Relaxed structures: Fd-3m MgAl2O4(110) on Pm-3m PbTiO3(110)

1 cell of MgAl2O4(110) on 2 of PbTiO3(110), with [1-10] along [1-10]; the film is strained by −2.5% and −2.5% in the plane and +1.7% along its normal. The learned potential PET-MAD placed the film on the substrate, for up to three pairs of terminations. DFT then relaxed up to 6 Å on each side of the interface, with the rest of the substrate held and the rest of the film rigid, and the same atoms of each slab alone.

The interface (28 Al, 14 Mg, 98 O, 14 Pb and 14 Ti atoms), relaxed in r2SCAN+rVV10:
168
Lattice="0 5.5573 0 -7.8592 0 0 0 0 53.76" pbc="T T F"
O -5.882 3.833 6.911
O -1.952 3.833 6.911
Pb -7.841 4.952 7.369
Pb -3.912 4.952 7.369
O -7.85 2.857 8.366
O -3.921 2.857 8.366
Ti -5.879 2.837 8.545
Ti -1.95 2.837 8.545
O -5.886 1.226 9.521
O -1.956 1.226 9.521
O -5.897 4.083 9.817
O -1.967 4.083 9.817
Ti -5.807 0.149 11.021
Ti -1.877 0.149 11.021
Pb -7.815 3.034 11.237
Pb -3.885 3.034 11.237
O -3.938 5.512 11.16
O -0.008 5.512 11.16
O -5.894 1.389 12.479
O -1.965 1.389 12.479
O -5.894 4.168 12.479
O -1.965 4.168 12.479
Pb -3.93 0 13.869
Pb 0 0 13.869
Ti -5.894 2.779 13.869
O -3.93 2.779 13.869
Ti -1.965 2.779 13.869
O 0 2.779 13.869
O -5.894 1.389 15.258
O -1.965 1.389 15.258
O -5.894 4.168 15.258
O -1.965 4.168 15.258
Ti -5.894 0 16.647
O -3.93 0 16.647
Ti -1.965 0 16.647
O 0 0 16.647
Pb -3.93 2.779 16.647
Pb 0 2.779 16.647
O -5.894 1.389 18.037
O -1.965 1.389 18.037
O -5.894 4.168 18.037
O -1.965 4.168 18.037
Pb -3.93 0 19.426
Pb 0 0 19.426
Ti -5.894 2.779 19.426
O -3.93 2.779 19.426
Ti -1.965 2.779 19.426
O 0 2.779 19.426
O -5.959 1.443 20.849
O -1.96 1.452 20.833
O -5.923 4.218 20.8
O -1.982 4.226 20.775
Pb -7.845 2.612 22.106
O -0.012 0.033 22.184
O -3.979 0.103 22.153
Pb -3.774 2.622 22.171
Ti -5.845 5.48 22.191
Ti -1.869 5.514 22.267
O -2.127 4.164 23.523
O -1.989 1.454 23.557
O -5.799 4.189 23.639
O -5.935 1.41 23.655
Ti -5.948 2.725 24.841
Pb -3.916 5.24 24.949
Ti -1.811 2.81 24.963
O -7.831 2.903 25.003
O -3.967 2.815 25.11
Pb -0.007 5.387 25.778
O -2.051 4.301 26.182
O -2.102 1.657 26.439
O -5.731 1.937 26.664
O -5.759 4.665 26.651
Al -3.832 2.064 26.79
O -7.704 0.489 28.032
Al -5.847 0.525 28.005
O -3.964 0.706 28.01
Mg -0.977 2.009 28.042
Al -5.923 3.38 28.02
Mg -2.753 4.757 27.967
O -3.948 3.246 28.098
O -7.718 3.481 28.111
O -5.735 1.955 29.268
O -5.929 4.757 29.291
Al -7.822 4.743 29.435
Al -3.899 1.978 29.532
O -2.033 1.973 29.65
O -1.834 4.76 29.643
O -0.038 0.436 30.918
Al -1.914 0.585 30.931
O -3.81 0.731 30.935
Mg -6.787 1.977 30.901
O -3.811 3.218 30.944
Al -1.915 3.368 30.932
O -0.04 3.515 30.94
Mg -4.925 4.754 30.926
O -2.019 1.978 32.211
O -1.831 4.755 32.211
Al -3.889 1.976 32.38
Al -7.819 4.755 32.38
O -5.76 1.976 32.548
O -5.948 4.755 32.548
O -7.734 0.436 33.828
Al -5.854 0.587 33.828
O -3.974 0.738 33.829
Mg -0.985 1.975 33.829
O -3.972 3.217 33.828
Al -5.855 3.366 33.829
O -7.737 3.514 33.828
Mg -2.864 4.756 33.829
O -5.76 1.976 35.109
O -5.949 4.756 35.109
Al -3.889 1.976 35.278
Al -7.819 4.755 35.278
O -2.018 1.977 35.446
O -1.831 4.755 35.446
O -0.042 0.439 36.726
Al -1.925 0.587 36.727
O -3.807 0.735 36.726
Mg -6.793 1.978 36.727
O -3.805 3.215 36.727
Al -1.925 3.366 36.727
O -0.044 3.517 36.727
Mg -4.915 4.753 36.727
O -2.019 1.978 38.008
O -1.831 4.755 38.008
Al -3.889 1.976 38.176
Al -7.819 4.755 38.177
O -5.76 1.976 38.344
O -5.948 4.755 38.345
O -7.734 0.436 39.625
Al -5.854 0.587 39.625
O -3.974 0.738 39.626
Mg -0.985 1.975 39.625
O -3.972 3.217 39.625
Al -5.855 3.366 39.625
O -7.737 3.514 39.624
Mg -2.864 4.756 39.625
O -5.76 1.976 40.906
O -5.949 4.756 40.906
Al -3.889 1.976 41.075
Al -7.819 4.755 41.074
O -2.018 1.977 41.243
O -1.831 4.755 41.243
O -0.064 0.424 42.535
Al -1.921 0.578 42.543
O -3.802 0.721 42.5
Mg -6.872 1.972 42.464
O -3.812 3.236 42.451
Al -1.904 3.374 42.531
O -0.044 3.541 42.512
Mg -4.947 4.764 42.558
Al -3.887 2.006 43.814
O -2.048 1.977 43.839
O -1.873 4.756 43.844
O -5.728 1.873 44.002
Al -0.02 4.798 44.071
O -5.949 4.794 44.236
Al -5.989 3.244 45.202
O -4.138 3.273 45.152
O -7.719 3.452 45.276
O -7.729 0.506 45.428
Al -5.95 0.681 45.368
O -3.956 0.557 45.637
Mg -1.023 2.025 45.632
Mg -2.729 4.507 45.592
Al -3.911 2.106 46.519
O -5.705 2.061 46.636
O -2.374 2.789 46.872

The strained slab of Fd-3m MgAl2O4(110) alone (28 Al, 14 Mg and 56 O atoms), relaxed in r2SCAN+rVV10:
98
Lattice="0 5.5573 0 -7.8592 0 0 0 0 33.6" pbc="T T F"
O -2.382 2.789 6.64
O -5.708 2.063 6.882
Al -3.918 2.113 7
O -3.957 0.574 7.911
Mg -1.029 2.026 7.875
Mg -2.731 4.511 7.923
O -7.735 0.511 8.097
Al -5.958 0.684 8.154
O -7.727 3.454 8.239
Al -5.999 3.245 8.312
O -4.142 3.277 8.367
O -5.954 4.794 9.284
Al -0.026 4.799 9.448
O -5.737 1.88 9.516
Al -3.892 2.003 9.699
O -2.051 1.979 9.681
O -1.879 4.755 9.678
O -0.067 0.426 10.986
Al -1.925 0.581 10.982
O -3.806 0.723 11.021
Al -1.91 3.374 10.992
O -0.047 3.541 11.008
Mg -4.95 4.764 10.966
Mg -6.873 1.974 11.062
O -3.816 3.235 11.066
O -2.023 1.979 12.285
O -1.834 4.756 12.285
Al -3.893 1.978 12.454
Al -7.823 4.756 12.454
O -5.764 1.978 12.622
O -5.952 4.757 12.622
O -7.738 0.438 13.902
Al -5.858 0.589 13.902
O -3.978 0.739 13.903
Mg -0.989 1.976 13.903
O -3.976 3.219 13.902
Al -5.858 3.367 13.903
O -7.741 3.515 13.902
Mg -2.868 4.758 13.903
O -5.764 1.977 15.183
O -5.952 4.758 15.183
Al -3.893 1.978 15.352
Al -7.822 4.756 15.352
O -2.022 1.978 15.52
O -1.834 4.756 15.52
O -0.046 0.44 16.8
Al -1.929 0.588 16.801
O -3.811 0.737 16.8
Mg -6.797 1.979 16.801
O -3.808 3.216 16.801
Al -1.929 3.367 16.8
O -0.048 3.518 16.801
Mg -4.919 4.755 16.801
O -2.023 1.979 18.082
O -1.834 4.756 18.081
Al -3.893 1.978 18.25
Al -7.823 4.756 18.25
O -5.764 1.978 18.419
O -5.952 4.757 18.419
O -7.738 0.438 19.699
Al -5.858 0.589 19.699
O -3.978 0.739 19.699
Mg -0.989 1.976 19.699
O -3.976 3.219 19.699
Al -5.858 3.367 19.699
O -7.741 3.515 19.698
Mg -2.868 4.758 19.699
O -5.764 1.977 20.98
O -5.952 4.758 20.98
Al -3.893 1.978 21.149
Al -7.822 4.756 21.148
O -2.022 1.978 21.317
O -1.834 4.756 21.317
Mg -6.876 1.974 22.538
O -3.816 3.237 22.525
O -0.068 0.425 22.609
Al -1.925 0.58 22.616
O -3.806 0.722 22.574
Al -1.908 3.375 22.605
O -0.047 3.542 22.586
Mg -4.95 4.766 22.632
Al -3.89 2.007 23.888
O -2.052 1.979 23.913
O -1.877 4.757 23.918
O -5.731 1.875 24.076
Al -0.024 4.8 24.145
O -5.952 4.795 24.31
O -4.142 3.275 25.226
Al -5.993 3.246 25.276
Al -5.954 0.683 25.442
O -7.723 3.454 25.35
O -7.732 0.507 25.502
O -3.959 0.559 25.711
Mg -1.027 2.026 25.706
Mg -2.733 4.509 25.666
Al -3.915 2.107 26.593
O -5.709 2.063 26.71
O -2.378 2.791 26.946
